Relaxed point defects in Sc2Ge2O7 (Fd-3m)

Each is one defect in a periodic cell, named by the atoms that it adds and removes. Nearby atoms may have rearranged, and its site needn't be the most stable one. Unless it was free, the lattice is the bulk crystal's, which may come from another functional.

Ta in place of one Sc atom (Ge16O56Sc15Ta, atomic moments summing to 1.6 μB), loosely relaxed in r2SCAN:
88
Lattice="0 9.6072 0 -9.6072 0 0 0 0 9.6072" pbc="T T T"
Ge -4.806 0 -0.001
Ta -0.004 0.003 -0.001
Sc -2.389 7.213 0.011
O -1.199 3.599 0.789
O -6.008 8.407 0.792
O -8.354 1.246 1.241
O -5.585 1.202 1.199
O -1.574 1.197 1.195
O -3.593 3.19 1.205
O -8.405 4.018 1.197
O -6.419 6.013 1.202
O -3.608 6 1.202
O -0.791 6.007 1.196
O -8.411 8.031 1.195
O -3.602 8.815 1.2
O -5.997 3.609 1.606
O -1.201 8.409 1.571
Ge -4.804 2.401 2.4
Sc -0.02 2.386 2.379
Ge -7.206 4.801 2.398
Sc -2.414 4.803 2.41
Sc -4.807 7.201 2.402
Ge 0 7.205 2.399
Sc -7.217 9.6 2.4
Ge -2.404 9.605 2.402
O -3.592 1.206 3.187
O -8.405 6.01 3.184
O -1.199 0.79 3.598
O -5.996 1.608 3.609
O -7.998 3.613 3.611
O -4.011 3.605 3.6
O -1.204 3.604 3.604
O -6.005 5.6 3.601
O -1.207 6.417 3.588
O -8.815 8.406 3.598
O -5.998 8.403 3.609
O -3.19 8.403 3.595
O -8.405 1.199 4.016
O -3.604 6.005 4.008
Ge -7.206 2.4 4.799
Sc -2.402 2.405 4.807
Sc -9.596 4.797 4.789
Ge -4.805 4.804 4.802
Sc -7.196 7.197 4.803
Ge -2.4 7.205 4.803
Sc -4.8 9.601 4.809
Ge 0.001 9.605 4.802
O -6.005 3.604 5.596
O -1.196 8.401 5.585
O -6.419 1.206 6.012
O -3.606 1.203 6
O -0.791 1.199 6.005
O -8.405 3.188 6.008
O -3.604 4.01 6.003
O -8.403 5.997 5.992
O -5.599 6.006 6.003
O -1.608 5.994 5.993
O -3.611 7.997 5.994
O -8.404 8.814 6.003
O -1.208 3.588 6.417
O -6.01 8.406 6.418
Ge -7.205 0.001 7.206
Sc -2.395 0.015 7.226
Ge -9.605 2.401 7.204
Sc -4.808 2.408 7.194
Sc -7.205 4.804 7.199
Ge -2.399 4.804 7.203
Sc -9.603 7.214 7.198
Ge -4.801 7.208 7.205
O -8.41 1.198 8.032
O -3.611 5.996 7.995
O -6.005 0.794 8.405
O -1.198 1.572 8.408
O -8.815 3.602 8.403
O -5.999 3.611 8.4
O -3.192 3.595 8.4
O -1.2 5.585 8.402
O -6.01 6.419 8.402
O -8.033 8.41 8.406
O -4.016 8.408 8.405
O -1.245 8.354 8.357
O -3.6 1.2 8.815
O -8.404 6.005 8.811
Sc -7.207 2.401 9.605
Ge -2.405 2.405 9.605
Sc -4.803 4.814 9.596
Ge 0 4.804 9.603
Ge -7.207 7.207 9.604

Ta in place of one Sc atom (Ge16O56Sc15Ta, charge -2), loosely relaxed in r2SCAN:
88
Lattice="0 9.6072 0 -9.6072 0 0 0 0 9.6072" pbc="T T T"
Ge -2.41 2.415 0.003
Ge -7.195 7.198 0.001
Sc -2.304 7.305 0.089
O -1.192 3.59 0.796
O -6.018 8.416 0.796
O -5.567 1.221 1.181
O -1.608 1.189 1.198
O -8.313 1.292 1.245
O -3.585 3.2 1.215
O -8.389 4.038 1.182
O -6.408 6.021 1.213
O -3.609 5.999 1.212
O -0.782 5.992 1.211
O -8.42 8 1.195
O -3.617 8.825 1.213
O -5.982 3.625 1.611
O -1.209 8.399 1.622
Sc -0.075 2.306 2.342
Sc -7.305 9.532 2.347
Ge -4.815 2.405 2.398
Ge -7.202 4.791 2.397
Sc -2.406 4.8 2.405
Sc -4.806 7.205 2.4
Ge -0.001 7.183 2.416
Ge -2.424 9.606 2.418
O -3.601 1.21 3.193
O -8.396 6.006 3.191
O -1.211 0.792 3.603
O -5.985 1.621 3.618
O -7.986 3.623 3.619
O -4.009 3.605 3.604
O -1.205 3.605 3.616
O -6.002 5.599 3.603
O -1.21 6.404 3.594
O -8.813 8.396 3.6
O -6 8.403 3.616
O -3.201 8.397 3.596
O -8.414 1.193 4.013
O -3.603 6.003 4.011
Sc -4.813 0.001 4.807
Ge -7.207 2.399 4.785
Sc -2.399 2.399 4.806
Sc -9.603 4.791 4.8
Ge -4.802 4.805 4.804
Sc -7.202 7.2 4.801
Ge -2.398 7.207 4.817
Ge -0.003 9.602 4.804
O -1.192 8.404 5.543
O -6.004 3.604 5.598
O -6.423 1.204 6.001
O -3.626 1.212 5.984
O -0.789 1.208 6
O -8.403 3.184 6.001
O -3.603 4.007 6.009
O -8.394 5.979 5.98
O -5.6 6.005 6.008
O -1.616 5.976 5.977
O -3.628 7.989 5.977
O -8.395 8.818 5.998
O -1.207 3.591 6.421
O -6.012 8.402 6.422
Ge -7.201 0.006 7.198
Ge -9.601 2.406 7.198
Sc -4.781 2.424 7.2
Sc -7.187 4.821 7.199
Ge -2.39 4.823 7.208
Ge -4.783 7.217 7.208
Sc -2.35 0.084 7.295
Sc -9.526 7.259 7.277
O -8.412 1.195 8.01
O -3.628 5.979 7.981
O -1.342 8.257 8.226
O -6.01 0.803 8.398
O -1.201 1.605 8.41
O -8.804 3.598 8.397
O -5.987 3.621 8.393
O -3.188 3.606 8.404
O -1.182 5.561 8.408
O -6 6.422 8.405
O -8.005 8.406 8.408
O -4.043 8.426 8.409
O -3.613 1.224 8.815
O -8.384 5.994 8.812
Ge -4.812 0.008 9.606
Sc -7.24 2.366 9.554
Ge -9.6 4.797 9.605
Sc -4.779 4.832 9.586
Ta -0.058 9.556 9.6

Ta in place of one Sc atom (Ge16O56Sc15Ta, charge -1, atomic moments summing to 0.8 μB), loosely relaxed in r2SCAN:
88
Lattice="0 9.6072 0 -9.6072 0 0 0 0 9.6072" pbc="T T T"
Ge -4.807 0 0.001
Sc -2.378 7.24 0.021
O -1.21 3.607 0.786
O -6.004 8.399 0.793
O -5.584 1.193 1.204
O -1.589 1.206 1.197
O -3.602 3.188 1.204
O -8.415 4.019 1.198
O -6.423 6.007 1.202
O -3.608 6.007 1.207
O -0.789 6.013 1.191
O -8.406 8.023 1.195
O -3.602 8.818 1.201
O -8.347 1.246 1.288
O -6 3.607 1.61
O -1.193 8.418 1.562
Ge -2.408 0 2.406
Ge -4.814 2.399 2.404
Sc -0.055 2.386 2.351
Ge -7.207 4.792 2.4
Sc -2.414 4.789 2.393
Sc -4.81 7.197 2.396
Ge 0.001 7.201 2.401
Sc -7.22 9.57 2.376
O -3.595 1.205 3.186
O -8.402 6.009 3.18
O -1.199 0.793 3.594
O -5.99 1.609 3.619
O -7.992 3.619 3.621
O -4.012 3.603 3.599
O -1.209 3.62 3.623
O -6.004 5.597 3.599
O -1.209 6.42 3.58
O -8.81 8.406 3.593
O -5.99 8.397 3.62
O -3.188 8.399 3.588
O -8.403 1.193 4.042
O -3.604 6.003 4.009
Ge -7.206 2.398 4.799
Sc -2.402 2.403 4.806
Sc -9.597 4.796 4.79
Ge -4.803 4.803 4.802
Sc -7.194 7.197 4.802
Ge -2.397 7.206 4.804
Sc -4.795 9.601 4.808
Ge 0.001 9.605 4.802
O -6.004 3.604 5.595
O -1.19 8.398 5.559
O -6.422 1.209 6.021
O -3.621 1.207 5.983
O -0.794 1.197 6.01
O -8.4 3.187 6.016
O -3.602 4.012 6.004
O -8.394 5.989 5.979
O -5.596 6.005 6.003
O -1.608 5.988 5.983
O -3.617 7.992 5.984
O -8.403 8.812 6.008
O -1.207 3.591 6.418
O -6.008 8.404 6.421
Ge -7.201 -0.001 7.203
Sc -4.791 2.41 7.21
Ge 0 2.406 7.199
Sc -7.198 4.807 7.204
Ge -2.397 4.813 7.2
Sc -9.568 7.216 7.223
Ge -4.792 7.209 7.202
Sc -2.393 0.05 7.26
O -8.419 1.191 8.041
O -3.609 5.998 7.99
O -1.239 8.338 8.309
O -6.012 0.791 8.411
O -1.205 1.586 8.409
O -8.816 3.598 8.405
O -6.009 3.609 8.396
O -3.187 3.603 8.4
O -1.19 5.581 8.397
O -6.005 6.423 8.401
O -8.022 8.403 8.405
O -4.018 8.417 8.405
O -3.61 1.213 8.819
O -8.396 6 8.81
Ta -0.015 0.011 9.606
Sc -7.232 2.382 9.59
Ge -2.413 2.413 9.605
Sc -4.796 4.804 9.599
Ge 0 4.806 9.602
Ge -7.2 7.2 9.604

Ta in place of one Sc atom (Ge32O112Sc31Ta, charge +2), relaxed in r2SCAN:
176
Lattice="-9.6072 0 9.6072 0 9.6072 9.6072 -9.6072 9.6072 0" pbc="T T T"
Ge -2.405 2.402 0.002
Sc -4.803 4.802 0
Ge -7.203 7.2 0.002
O -1.559 1.127 1.127
O -8.488 8.046 1.118
O -3.591 3.178 1.205
O -6.429 6.017 1.206
Sc -2.406 4.811 2.404
Sc -4.798 7.202 2.404
O -3.589 1.204 3.176
O -8.404 6.019 3.174
O -4.01 3.6 3.6
O -1.198 3.6 3.6
O -6.009 5.598 3.601
O -8.802 8.419 3.571
O -6.007 8.412 3.601
O -10.796 10.411 3.574
O -3.606 6.002 4.009
O -8.401 10.813 3.987
Sc -2.408 2.404 4.809
Ge -4.81 4.798 4.798
Ge -12.009 7.205 4.805
Sc -7.202 7.2 4.809
Ge -9.607 9.607 4.791
Sc -4.807 9.607 4.802
Ge -7.204 12.012 4.81
Sc -9.606 14.405 4.799
O -6.008 3.6 5.598
O -10.805 8.407 5.586
O -6.43 1.206 6.016
O -8.402 3.175 6.017
O -3.606 4.009 6.002
O -11.212 5.998 5.998
O -8.406 5.998 5.998
O -5.597 6.002 6.003
O -1.608 6.009 6.008
O -13.215 8.002 5.999
O -3.597 7.999 6.009
O -8.4 8.815 5.987
O -13.216 10.808 5.999
O -10.398 10.813 5.988
O -6.411 10.806 5.999
O -8.409 12.803 5.999
O -6.001 8.407 6.409
O -10.808 13.212 6.408
Sc -4.797 2.406 7.201
Ge -12.01 4.806 7.205
Sc -7.202 4.809 7.201
Ge -14.407 7.205 7.205
Sc -9.606 7.205 7.205
Ge -4.812 7.201 7.203
Sc -0.036 7.151 7.152
Sc -12.009 9.609 7.205
Ge -7.206 9.606 7.203
Sc -2.458 9.571 7.158
Ge -9.609 12.007 7.203
Sc -4.811 12.013 7.201
Ge -12.013 14.401 7.202
Sc -7.202 14.403 7.201
O -8.496 1.11 8.039
O -13.216 5.998 8.004
O -3.597 6.009 8.001
O -8.403 10.811 7.999
O -8.799 3.569 8.418
O -6.003 3.605 8.413
O -10.805 5.586 8.407
O -6.001 6.41 8.407
O -13.628 8.409 8.408
O -10.812 8.403 8.402
O -8.002 8.399 8.399
O -3.989 8.402 8.398
O -15.645 10.415 8.418
O -5.991 10.398 8.398
O -10.815 11.212 8.399
O -12.805 13.212 8.407
O -8.817 13.222 8.398
O -6.001 13.214 8.404
O -10.813 15.225 8.398
O -1.137 8.468 8.465
O -8.4 5.987 8.815
O -13.228 10.815 8.816
O -3.575 10.795 8.8
O -8.418 15.639 8.799
Ge -9.605 4.79 9.606
Sc -4.799 4.81 9.602
Sc -12.008 7.206 9.609
Ge -7.207 7.204 9.606
Sc -2.435 7.163 9.594
Ge -14.425 9.608 9.606
Sc -9.608 9.606 9.604
Ge -4.795 9.606 9.604
Ge -12.01 12.008 9.606
Sc -7.207 12.006 9.604
Ge -9.608 14.418 9.604
Sc -16.755 12.067 9.651
O -10.795 3.575 10.412
O -15.642 8.419 10.413
O -5.993 8.401 10.395
O -10.813 13.221 10.395
O -18.073 10.747 10.742
O -8.398 3.989 10.812
O -13.215 6 10.808
O -10.397 5.989 10.812
O -6.41 6.002 10.807
O -8.404 7.999 10.811
O -13.227 8.817 10.813
O -3.582 8.802 10.797
O -15.225 10.817 10.813
O -11.215 10.811 10.811
O -8.405 10.809 10.808
O -5.59 10.807 10.803
O -13.213 12.805 10.807
O -8.408 13.624 10.804
O -13.207 15.613 10.804
O -10.413 15.635 10.794
O -10.816 8.399 11.212
O -15.617 13.205 11.215
O -5.999 13.216 11.211
O -10.746 18.076 11.166
Ge -7.204 4.813 12.012
Ge -9.609 7.204 12.007
Sc -4.811 7.204 12.011
Ge -12.011 9.606 12.007
Sc -7.209 9.604 12.005
Ge -2.403 9.605 12.007
Sc -19.198 12.048 12.049
Ge -14.4 12.011 12.012
Sc -9.611 12.006 12.005
Ge -4.807 12.008 12.008
Sc -12.014 14.402 12.013
Ge -7.207 14.407 12.008
Ge -9.611 16.812 12.008
Sc -16.77 9.635 12.058
O -8.408 6.002 12.804
O -13.213 10.806 12.805
O -10.809 6.408 13.211
O -12.806 8.406 13.211
O -8.819 8.4 13.222
O -6.002 8.405 13.212
O -10.815 10.396 13.222
O -15.618 11.214 13.203
O -5.999 11.21 13.214
O -17.609 13.204 13.203
O -13.618 13.211 13.212
O -10.81 13.212 13.213
O -8.005 13.216 13.215
O -15.611 15.204 13.212
O -10.813 16.034 13.196
O -12.787 18.009 13.197
O -8.41 10.805 13.625
O -13.209 15.613 13.615
Ge -12.013 7.201 14.399
Sc -7.203 7.2 14.401
Ge -9.609 9.605 14.42
Sc -4.8 9.606 14.405
Sc -12.012 12.01 14.404
Ge -7.207 12.008 14.405
Ge -14.407 14.415 14.415
Sc -9.609 14.412 14.406
O -10.815 8.398 15.224
O -15.611 13.211 15.203
O -8.418 8.798 15.637
O -13.211 10.8 15.611
O -10.416 10.796 15.637
O -13.21 13.614 15.614
O -18.02 15.609 15.609
O -15.206 15.613 15.614
O -10.814 13.198 16.034
O -15.623 18.008 16.033
Ge -7.198 9.605 16.803
Ge -9.611 12.014 16.806
O -12.784 13.196 18.009
O -15.625 16.037 18.009
O -10.73 11.17 18.09
O -17.65 18.093 18.09
Ta -9.585 9.615 19.182

Ta in place of one Sc atom (Ge32O112Sc31Ta, charge +1, atomic moments summing to 0.8 μB), relaxed in r2SCAN:
176
Lattice="-9.6072 0 9.6072 0 9.6072 9.6072 -9.6072 9.6072 0" pbc="T T T"
Ge -2.41 2.407 0.003
Sc -4.804 4.803 0.001
O -1.567 1.203 1.19
O -3.603 3.189 1.206
O -6.421 6.007 1.207
O -8.422 8.044 1.167
Ge -2.4 0.01 2.398
Sc -0.009 2.421 2.423
Ge -7.208 4.8 2.407
Sc -2.406 4.811 2.405
Ge -9.599 7.211 2.393
Sc -4.799 7.204 2.402
Sc -7.189 9.614 2.429
O -3.599 1.202 3.188
O -8.405 6.014 3.183
O -4.013 3.6 3.606
O -1.21 3.608 3.609
O -6.008 5.597 3.606
O -8.808 8.416 3.588
O -6.002 8.403 3.606
O -10.805 10.404 3.599
O -3.606 6.002 4.011
O -8.404 10.812 4.011
Sc -4.804 -0.001 4.804
Ge -7.209 2.4 4.808
Sc -2.408 2.405 4.812
Ge -4.809 4.799 4.803
Sc -7.201 7.2 4.809
Ge -9.605 9.608 4.804
Sc -4.805 9.606 4.804
Ge -7.206 12.009 4.811
Sc -9.607 14.408 4.804
O -6.008 3.6 5.606
O -10.804 8.403 5.593
O -6.434 1.203 6.024
O -8.405 3.171 6.026
O -3.607 4.008 6.007
O -11.209 5.996 5.991
O -8.404 5.995 6.003
O -5.598 6.001 6.006
O -1.608 6.002 6.001
O -13.213 8.002 5.993
O -3.601 7.997 6.004
O -8.403 8.809 5.999
O -13.218 10.807 6.005
O -10.403 10.806 6.004
O -6.41 10.808 6.007
O -8.406 12.802 6.01
O -6.004 8.404 6.409
O -10.81 13.206 6.41
Sc -4.809 2.4 7.209
Ge -12.008 4.805 7.202
Sc -7.205 4.797 7.208
Ge -14.406 7.204 7.202
Sc -9.604 7.204 7.205
Ge -4.808 7.204 7.202
Sc -12.009 9.608 7.206
Ge -7.206 9.604 7.206
Sc -2.431 9.592 7.184
Ge -9.609 12.005 7.208
Sc -4.81 12.009 7.204
Ge -12.008 14.405 7.201
Sc -7.203 14.402 7.205
O -13.207 6.004 8
O -3.595 6.01 7.995
O -8.408 10.803 8.002
O -8.499 1.103 8.053
O -8.808 3.564 8.426
O -6.009 3.598 8.421
O -10.799 5.592 8.398
O -5.998 6.406 8.407
O -13.621 8.412 8.401
O -10.808 8.405 8.403
O -7.996 8.396 8.403
O -4.003 8.404 8.4
O -1.174 8.42 8.386
O -15.646 10.403 8.422
O -6.002 10.396 8.408
O -10.816 11.215 8.407
O -12.808 13.215 8.407
O -8.818 13.207 8.411
O -6.004 13.209 8.411
O -10.808 15.209 8.399
O -8.395 5.987 8.81
O -13.227 10.817 8.813
O -3.6 10.807 8.816
O -8.402 15.605 8.815
Ta -9.605 0.003 9.6
Ge -9.604 4.797 9.605
Sc -4.801 4.805 9.606
Sc -12.006 7.207 9.607
Ge -7.202 7.199 9.607
Sc -2.421 7.177 9.561
Ge -14.419 9.608 9.605
Sc -9.608 9.606 9.607
Ge -4.799 9.605 9.609
Ge -12.015 12.012 9.608
Sc -7.21 12.004 9.609
Ge -9.61 14.413 9.608
Ge -7.199 16.805 9.605
Sc -16.781 12.042 9.672
O -10.81 3.604 10.4
O -15.616 8.405 10.399
O -5.991 8.396 10.401
O -10.819 13.224 10.404
O -8.405 4.004 10.816
O -13.212 6.004 10.806
O -10.397 6.003 10.804
O -6.407 5.998 10.809
O -8.401 7.996 10.807
O -13.215 8.817 10.807
O -3.574 8.81 10.794
O -18.041 10.792 10.828
O -15.213 10.81 10.814
O -11.22 10.815 10.811
O -8.408 10.806 10.811
O -5.596 10.801 10.814
O -13.217 12.807 10.809
O -8.415 13.619 10.816
O -13.204 15.616 10.797
O -10.405 15.645 10.788
O -10.809 8.407 11.212
O -15.62 13.201 11.223
O -6.008 13.208 11.216
O -10.726 18.1 11.156
Ge -7.207 4.809 12.016
Ge -9.607 7.206 12.007
Sc -4.801 7.205 12.007
Ge -12.01 9.607 12.009
Sc -7.208 9.604 12.009
Ge -14.406 12.007 12.015
Sc -9.612 12.007 12.01
Ge -4.81 12.008 12.014
Sc -12.012 14.412 12.009
O -8.406 6.006 12.805
O -13.211 10.807 12.807
O -10.81 6.409 13.205
O -12.806 8.404 13.208
O -8.813 8.406 13.21
O -5.998 8.405 13.21
O -10.812 10.402 13.215
O -15.614 11.214 13.212
O -6.003 11.21 13.222
O -17.608 13.211 13.215
O -13.617 13.212 13.209
O -10.811 13.216 13.213
O -8.006 13.216 13.225
O -15.608 15.204 13.209
O -10.811 16.04 13.188
O -12.782 18.009 13.191
O -8.411 10.809 13.621
O -13.208 15.612 13.61
Ge -12.009 7.203 14.404
Sc -7.202 7.201 14.404
Ge -9.611 9.604 14.411
Sc -12.012 12.009 14.408
Ge -14.407 14.413 14.413
Sc -9.608 14.409 14.411
Ge -12.007 16.812 14.407
O -10.81 8.4 15.204
O -15.609 13.209 15.204
O -8.409 8.806 15.614
O -13.216 10.809 15.609
O -10.41 10.799 15.623
O -13.208 13.614 15.61
O -18.006 15.602 15.606
O -15.203 15.612 15.611
O -10.81 13.198 16.033
O -15.616 18.01 16.027
Sc -9.605 7.182 16.787
Ge -9.617 12.001 16.82
Ge -16.815 19.201 16.816
O -10.794 11.169 18.049
O -12.794 13.205 18.01
O -15.612 16.023 18.011
O -17.648 18.008 18.025

Ta in place of one Sc atom (Ge16O56Sc15Ta, charge +2), loosely relaxed in HSE06:
88
Lattice="0 9.6072 0 -9.6072 0 0 0 0 9.6072" pbc="T T T"
Ge -2.404 2.401 0.001
Sc -7.143 2.46 0.043
Ge -7.205 7.202 0
O -1.191 3.585 0.799
O -6.025 8.416 0.799
O -8.47 1.135 1.127
O -1.552 1.125 1.125
O -8.492 8.055 1.113
O -5.611 1.208 1.202
O -3.59 3.179 1.204
O -8.4 3.997 1.201
O -6.428 6.016 1.203
O -3.602 6.004 1.197
O -0.8 6.017 1.19
O -3.597 8.808 1.197
O -6.003 3.604 1.603
O -1.139 8.47 1.551
Sc -9.596 2.439 2.438
Ge -4.796 2.404 2.404
Ge -7.203 4.81 2.404
Sc -2.415 4.8 2.412
Sc -4.802 7.203 2.405
Ge -0.003 7.207 2.399
Ge -2.402 9.605 2.399
Sc -7.162 0.029 2.451
O -3.591 1.202 3.177
O -8.404 6.018 3.172
O -1.193 0.799 3.584
O -6.004 1.603 3.601
O -8.006 3.605 3.603
O -4.009 3.603 3.602
O -1.198 3.602 3.603
O -6.007 5.6 3.603
O -1.203 6.426 3.59
O -8.808 8.416 3.581
O -6.003 8.411 3.603
O -3.179 8.404 3.592
O -8.402 1.204 3.994
O -3.602 6.004 4.007
Sc -4.801 0.001 4.797
Ge 0 0 4.801
Ge -7.204 2.405 4.806
Sc -2.406 2.406 4.806
Sc -9.604 4.802 4.793
Ge -4.804 4.804 4.803
Sc -7.196 7.195 4.8
Ge -2.404 7.202 4.796
O -6.006 3.602 5.598
O -1.203 8.402 5.607
O -6.431 1.204 6.013
O -3.606 1.194 6.001
O -0.802 1.196 6.014
O -8.403 3.175 6.016
O -3.603 4.008 6.005
O -8.411 5.998 5.997
O -5.598 6.005 6.005
O -1.603 6.004 6.003
O -3.601 8.003 6.004
O -8.411 8.804 6.015
O -1.204 3.592 6.427
O -6.013 8.404 6.427
Sc -0.029 7.155 7.149
Sc -4.802 2.411 7.196
Ge -0.003 2.404 7.2
Sc -7.2 4.801 7.197
Ge -2.404 4.799 7.202
Ge -4.807 7.203 7.203
Ge -7.199 9.606 7.197
Sc -2.46 9.571 7.16
O -8.499 1.106 8.047
O -3.603 6.004 8.005
O -6.026 0.804 8.413
O -8.804 3.582 8.412
O -5.997 3.609 8.411
O -3.175 3.591 8.403
O -1.202 5.608 8.401
O -6.014 6.432 8.404
O -3.998 8.409 8.398
O -1.122 1.554 8.483
O -8.053 8.485 8.481
O -1.131 8.472 8.468
O -3.59 1.195 8.806
O -8.411 6.016 8.802
Ta -9.586 0.008 9.574
Ge -4.806 0.001 9.606
Ge -9.605 4.801 9.605
Sc -4.796 4.813 9.599
Sc -2.426 7.159 9.598

Ta in place of one Sc atom (Ge16O56Sc15Ta, charge +1, atomic moments summing to 0.8 μB), relaxed in HSE06:
88
Lattice="0 9.6072 0 -9.6072 0 0 0 0 9.6072" pbc="T T T"
Ge -2.411 2.413 0.003
Sc -7.17 2.442 0.068
O -1.209 3.619 0.793
O -5.994 8.401 0.789
O -8.431 1.189 1.217
O -5.604 1.201 1.207
O -1.566 1.211 1.19
O -3.606 3.194 1.202
O -8.411 4.01 1.214
O -6.415 6.008 1.204
O -3.595 6.013 1.185
O -0.788 6.045 1.171
O -8.416 8.048 1.16
O -3.576 8.82 1.186
O -1.115 8.5 1.544
O -6.018 3.594 1.614
Sc -7.193 0.008 2.425
Ge -2.399 0.014 2.396
Ge -4.801 2.403 2.408
Sc -0.015 2.419 2.414
Ge -7.206 4.81 2.409
Sc -2.417 4.811 2.412
Ge -9.595 7.215 2.388
Sc -4.796 7.209 2.394
O -3.6 1.202 3.187
O -8.4 6.024 3.18
O -1.201 0.8 3.602
O -6.002 1.61 3.614
O -8.002 3.623 3.626
O -4.012 3.608 3.599
O -1.206 3.615 3.608
O -6.002 5.6 3.604
O -1.203 6.435 3.568
O -8.807 8.422 3.581
O -5.994 8.407 3.601
O -3.173 8.403 3.578
O -8.407 1.211 4.014
O -3.599 6.005 4.001
Ge -9.604 0.002 4.801
Sc -4.803 0.006 4.797
Ge -7.209 2.403 4.813
Sc -2.396 2.409 4.815
Sc -9.601 4.807 4.794
Ge -4.801 4.806 4.804
Sc -7.189 7.196 4.799
Ge -2.396 7.205 4.791
O -6.003 3.603 5.603
O -1.192 8.398 5.586
O -6.429 1.207 6.025
O -3.611 1.204 6.001
O -0.801 1.194 6.012
O -8.399 3.176 6.035
O -3.601 4.009 6.004
O -8.395 5.993 5.995
O -5.591 6.006 6.004
O -1.599 5.99 5.979
O -3.598 8.004 5.992
O -8.399 8.805 5.996
O -1.204 3.586 6.425
O -6.002 8.407 6.419
Sc -4.815 2.406 7.201
Ge -0.006 2.393 7.212
Sc -7.205 4.785 7.203
Ge -2.395 4.803 7.195
Sc -9.597 7.191 7.177
Ge -4.798 7.207 7.197
Ge -7.205 9.596 7.205
Sc -2.429 9.593 7.186
O -8.501 1.098 8.047
O -3.586 6.014 7.995
O -6.031 0.792 8.419
O -1.186 1.563 8.443
O -8.812 3.565 8.429
O -6.004 3.601 8.422
O -3.185 3.606 8.403
O -1.186 5.6 8.387
O -5.99 6.419 8.407
O -8.035 8.396 8.411
O -3.998 8.416 8.393
O -1.17 8.422 8.382
O -3.609 1.21 8.814
O -8.386 5.984 8.808
Ta -9.601 0.006 9.598
Ge -4.803 0.003 9.605
Ge -9.604 4.804 9.605
Sc -4.793 4.817 9.591
Ge -7.193 7.196 9.602
Sc -2.41 7.181 9.563

Ta in place of one Sc atom (Ge16O56Sc15Ta, atomic moments summing to 1.6 μB), loosely relaxed in HSE06:
88
Lattice="0 9.6072 0 -9.6072 0 0 0 0 9.6072" pbc="T T T"
Ge -4.803 0.001 0
Sc -7.204 2.403 0.001
Sc -2.393 7.208 0.006
O -1.194 3.595 0.787
O -6.009 8.409 0.789
O -5.585 1.202 1.199
O -1.567 1.197 1.196
O -8.355 1.251 1.248
O -3.591 3.189 1.205
O -8.405 4.019 1.197
O -6.418 6.014 1.202
O -3.608 6 1.202
O -0.791 6.01 1.192
O -8.412 8.038 1.194
O -3.598 8.815 1.197
O -5.997 3.61 1.609
O -1.199 8.41 1.568
Ge -2.403 0 2.4
Ge -4.803 2.401 2.4
Sc -0.017 2.395 2.388
Ge -7.206 4.802 2.398
Sc -2.411 4.802 2.408
Sc -4.806 7.203 2.401
Ge 0 7.205 2.397
Sc -7.211 9.604 2.403
O -3.591 1.206 3.187
O -8.405 6.011 3.186
O -1.196 0.789 3.594
O -5.995 1.611 3.609
O -7.996 3.616 3.613
O -4.01 3.606 3.6
O -1.204 3.606 3.606
O -6.005 5.601 3.601
O -1.206 6.418 3.588
O -8.816 8.409 3.593
O -6 8.403 3.607
O -3.187 8.403 3.593
O -8.404 1.198 4.017
O -3.603 6.003 4.005
Ge -7.205 2.401 4.8
Sc -2.401 2.404 4.806
Sc -9.597 4.799 4.793
Ge -4.804 4.805 4.802
Sc -7.198 7.2 4.803
Ge -2.401 7.203 4.803
Ge -9.606 9.606 4.802
Sc -4.8 9.601 4.805
O -6.005 3.603 5.598
O -1.196 8.401 5.583
O -6.418 1.206 6.013
O -3.608 1.204 5.999
O -0.791 1.195 6.007
O -8.404 3.188 6.009
O -3.605 4.007 6.002
O -8.402 5.999 5.995
O -5.602 6.005 6.002
O -1.61 5.994 5.993
O -3.612 7.997 5.991
O -8.408 8.814 6.007
O -1.208 3.588 6.417
O -6.011 8.405 6.418
Ge -7.207 0.001 7.205
Sc -2.402 0.011 7.218
Sc -4.808 2.407 7.198
Ge 0.001 2.399 7.203
Sc -7.206 4.802 7.203
Ge -2.401 4.803 7.202
Ge -4.8 7.205 7.203
Sc -0.001 7.21 7.198
O -8.412 1.196 8.035
O -3.613 5.993 7.996
O -6.008 0.791 8.407
O -1.198 1.568 8.408
O -8.816 3.598 8.404
O -6 3.609 8.401
O -3.188 3.593 8.401
O -1.201 5.584 8.403
O -6.01 6.42 8.403
O -8.036 8.41 8.408
O -4.02 8.407 8.404
O -1.251 8.354 8.354
O -3.595 1.196 8.815
O -8.406 6.008 8.811
Ta -0.002 0 9.604
Ge -2.403 2.402 9.606
Ge -9.606 4.804 9.603
Sc -4.802 4.81 9.598
Ge -7.208 7.207 9.606
